Relaxed structures: InAs/MgSe on InAs0.625P0.375(110)

Each layer is strained to the substrate's lattice, and an alloy is one quasirandom cell.

Bulk InAs, strained in its (110) plane (InAs), relaxed in r2SCAN+rVV10:
{"group": "Imm2", "cell": {"a": 4.25, "b": 4.344, "c": 6.011}, "sites": [["As", "2b", 0, 0.5, 0.2481], ["In", "2a", 0, 0, 0.0019]]}

Bulk MgSe, strained in its (110) plane (MgSe), relaxed in r2SCAN+rVV10:
{"group": "Imm2", "cell": {"a": 4.144, "b": 4.25, "c": 6.011}, "sites": [["Mg", "2a", 0, 0, 0.2524], ["Se", "2b", 0, 0.5, 0.4976]]}

A superlattice of the two layers (8 As, 8 In, 8 Mg and 8 Se atoms), relaxed in r2SCAN:
32
Lattice="4.2504 0 0 0 6.011 0 0 0 33.9497" pbc="T T T"
As 2.125 4.498 1.008
In 0 5.992 1.184
In 2.125 3.119 3.234
As 0 1.582 3.256
In 0 0.09 5.424
As 2.125 4.572 5.426
As 0 1.567 7.6
In 2.125 3.093 7.601
In 0 0.088 9.774
As 2.125 4.572 9.775
As 0 1.566 11.949
In 2.125 3.096 11.951
In 0 0.113 14.141
As 2.125 4.588 14.119
In 2.125 2.987 16.191
As 0 1.492 16.367
Se 2.125 4.48 18.447
Mg 0 5.958 18.434
Se 0 1.454 20.518
Mg 2.125 2.913 20.498
Se 2.125 4.46 22.556
Mg 0 5.931 22.575
Se 0 1.459 24.636
Mg 2.125 2.931 24.625
Se 2.125 4.464 26.689
Mg 0 5.936 26.7
Mg 2.125 2.925 28.749
Se 0 1.455 28.768
Se 2.125 4.46 30.807
Mg 0 5.919 30.827
Se 0 1.474 32.877
Mg 2.125 2.952 32.891
